Relaxed structures from a DFT study of TiN (Fm-3m); in tension along [210]

They can include metastable forms, forms that only their symmetry keeps from distorting, and reference structures, such as a clean host or a free molecule. Many lattices were held, and may come from another functional.

The crystal (TiN), relaxed in r2SCAN with its tensile strain held at 1% and its other strains free:
{"group": "C2/m", "cell": {"a": 4.234, "b": 4.225, "c": 2.987, "beta": 134.5}, "sites": [["N", "2b", 0, 0.5, 0], ["Ti", "2a", 0, 0, 0]]}

The crystal (TiN), relaxed in r2SCAN with its tensile strain held at 2.5% and its other strains free:
{"group": "C2/m", "cell": {"a": 4.238, "b": 4.214, "c": 2.98, "beta": 133.76}, "sites": [["N", "2b", 0, 0.5, 0], ["Ti", "2a", 0, 0, 0]]}

The crystal (TiN), relaxed in r2SCAN with its tensile strain held at 5% and its other strains free:
{"group": "C2/m", "cell": {"a": 4.243, "b": 4.196, "c": 2.972, "beta": 132.55}, "sites": [["N", "2b", 0, 0.5, 0], ["Ti", "2a", 0, 0, 0]]}

The crystal (TiN), relaxed in r2SCAN with its tensile strain held at 7.5% and its other strains free:
{"group": "C2/m", "cell": {"a": 4.245, "b": 4.179, "c": 2.968, "beta": 131.32}, "sites": [["N", "2b", 0, 0.5, 0], ["Ti", "2a", 0, 0, 0]]}

The crystal (TiN), relaxed in r2SCAN with its tensile strain held at 10% and its other strains free:
{"group": "C2/m", "cell": {"a": 4.242, "b": 4.163, "c": 2.968, "beta": 130.08}, "sites": [["N", "2b", 0, 0.5, 0], ["Ti", "2a", 0, 0, 0]]}

The crystal (TiN), relaxed in r2SCAN with its tensile strain held at 12.5% and its other strains free:
{"group": "C2/m", "cell": {"a": 4.233, "b": 4.149, "c": 2.969, "beta": 128.8}, "sites": [["N", "2b", 0, 0.5, 0], ["Ti", "2a", 0, 0, 0]]}

The crystal (TiN), relaxed in r2SCAN with its tensile strain held at 17.5% and its other strains free:
{"group": "C2/m", "cell": {"a": 4.205, "b": 4.12, "c": 2.991, "beta": 126.29}, "sites": [["N", "2b", 0, 0.5, 0], ["Ti", "2a", 0, 0, 0]]}

The crystal (TiN), relaxed in r2SCAN with its tensile strain held at 20% and its other strains free:
{"group": "C2/m", "cell": {"a": 4.187, "b": 4.108, "c": 3.013, "beta": 125.1}, "sites": [["N", "2b", 0, 0.5, 0], ["Ti", "2a", 0, 0, 0]]}

The crystal (TiN), relaxed in r2SCAN with its tensile strain held at 15% and its other strains free:
{"group": "C2/m", "cell": {"a": 4.22, "b": 4.134, "c": 2.978, "beta": 127.54}, "sites": [["N", "2b", 0, 0.5, 0], ["Ti", "2a", 0, 0, 0]]}

The crystal (TiN), relaxed in PBEsol with its tensile strain held at 1% and its other strains free:
{"group": "C2/m", "cell": {"a": 4.206, "b": 4.198, "c": 2.966, "beta": 134.5}, "sites": [["N", "2b", 0, 0.5, 0], ["Ti", "2a", 0, 0, 0]]}

The crystal (TiN), relaxed in PBEsol with its tensile strain held at 2.5% and its other strains free:
{"group": "C2/m", "cell": {"a": 4.211, "b": 4.189, "c": 2.957, "beta": 133.75}, "sites": [["N", "2b", 0, 0.5, 0], ["Ti", "2a", 0, 0, 0]]}

The crystal (TiN), relaxed in PBEsol with its tensile strain held at 5% and its other strains free:
{"group": "C2/m", "cell": {"a": 4.218, "b": 4.172, "c": 2.946, "beta": 132.52}, "sites": [["N", "2b", 0, 0.5, 0], ["Ti", "2a", 0, 0, 0]]}

The crystal (TiN), relaxed in PBEsol with its tensile strain held at 7.5% and its other strains free:
{"group": "C2/m", "cell": {"a": 4.221, "b": 4.156, "c": 2.939, "beta": 131.28}, "sites": [["N", "2b", 0, 0.5, 0], ["Ti", "2a", 0, 0, 0]]}

The crystal (TiN), relaxed in PBEsol with its tensile strain held at 10% and its other strains free:
{"group": "C2/m", "cell": {"a": 4.22, "b": 4.142, "c": 2.936, "beta": 130.04}, "sites": [["N", "2b", 0, 0.5, 0], ["Ti", "2a", 0, 0, 0]]}

The crystal (TiN), relaxed in PBEsol with its tensile strain held at 12.5% and its other strains free:
{"group": "C2/m", "cell": {"a": 4.215, "b": 4.128, "c": 2.934, "beta": 128.76}, "sites": [["N", "2b", 0, 0.5, 0], ["Ti", "2a", 0, 0, 0]]}

The crystal (TiN), relaxed in PBEsol with its tensile strain held at 15% and its other strains free:
{"group": "C2/m", "cell": {"a": 4.204, "b": 4.115, "c": 2.938, "beta": 127.47}, "sites": [["N", "2b", 0, 0.5, 0], ["Ti", "2a", 0, 0, 0]]}

The crystal (TiN), relaxed in PBEsol with its tensile strain held at 17.5% and its other strains free:
{"group": "C2/m", "cell": {"a": 4.189, "b": 4.1, "c": 2.953, "beta": 126.23}, "sites": [["N", "2b", 0, 0.5, 0], ["Ti", "2a", 0, 0, 0]]}

The crystal (TiN), relaxed in PBEsol with its tensile strain held at 20% and its other strains free:
{"group": "C2/m", "cell": {"a": 4.171, "b": 4.088, "c": 2.974, "beta": 125.03}, "sites": [["N", "2b", 0, 0.5, 0], ["Ti", "2a", 0, 0, 0]]}

The crystal (TiN), relaxed in PBEsol with its tensile strain held at 16.1% and its other strains free:
{"group": "C2/m", "cell": {"a": 4.197, "b": 4.108, "c": 2.947, "beta": 126.94}, "sites": [["N", "2b", 0, 0.5, 0], ["Ti", "2a", 0, 0, 0]]}

The crystal (TiN), relaxed in RPBE with its tensile strain held at 1% and its other strains free:
{"group": "C2/m", "cell": {"a": 4.275, "b": 4.266, "c": 3.016, "beta": 134.5}, "sites": [["N", "2b", 0, 0.5, 0], ["Ti", "2a", 0, 0, 0]]}

The crystal (TiN), relaxed in RPBE with its tensile strain held at 2.5% and its other strains free:
{"group": "C2/m", "cell": {"a": 4.278, "b": 4.255, "c": 3.009, "beta": 133.77}, "sites": [["N", "2b", 0, 0.5, 0], ["Ti", "2a", 0, 0, 0]]}

The crystal (TiN), relaxed in RPBE with its tensile strain held at 5% and its other strains free:
{"group": "C2/m", "cell": {"a": 4.284, "b": 4.235, "c": 3.002, "beta": 132.55}, "sites": [["N", "2b", 0, 0.5, 0], ["Ti", "2a", 0, 0, 0]]}

The crystal (TiN), relaxed in RPBE with its tensile strain held at 7.5% and its other strains free:
{"group": "C2/m", "cell": {"a": 4.285, "b": 4.218, "c": 2.999, "beta": 131.33}, "sites": [["N", "2b", 0, 0.5, 0], ["Ti", "2a", 0, 0, 0]]}

The crystal (TiN), relaxed in RPBE with its tensile strain held at 10% and its other strains free:
{"group": "C2/m", "cell": {"a": 4.28, "b": 4.202, "c": 3.0, "beta": 130.08}, "sites": [["N", "2b", 0, 0.5, 0], ["Ti", "2a", 0, 0, 0]]}

The crystal (TiN), relaxed in RPBE with its tensile strain held at 12.5% and its other strains free:
{"group": "C2/m", "cell": {"a": 4.27, "b": 4.186, "c": 3.003, "beta": 128.81}, "sites": [["N", "2b", 0, 0.5, 0], ["Ti", "2a", 0, 0, 0]]}

The crystal (TiN), relaxed in RPBE with its tensile strain held at 17.5% and its other strains free:
{"group": "C2/m", "cell": {"a": 4.237, "b": 4.157, "c": 3.032, "beta": 126.33}, "sites": [["N", "2b", 0, 0.5, 0], ["Ti", "2a", 0, 0, 0]]}

The crystal (TiN), relaxed in RPBE with its tensile strain held at 15% and its other strains free:
{"group": "C2/m", "cell": {"a": 4.255, "b": 4.172, "c": 3.016, "beta": 127.57}, "sites": [["N", "2b", 0, 0.5, 0], ["Ti", "2a", 0, 0, 0]]}
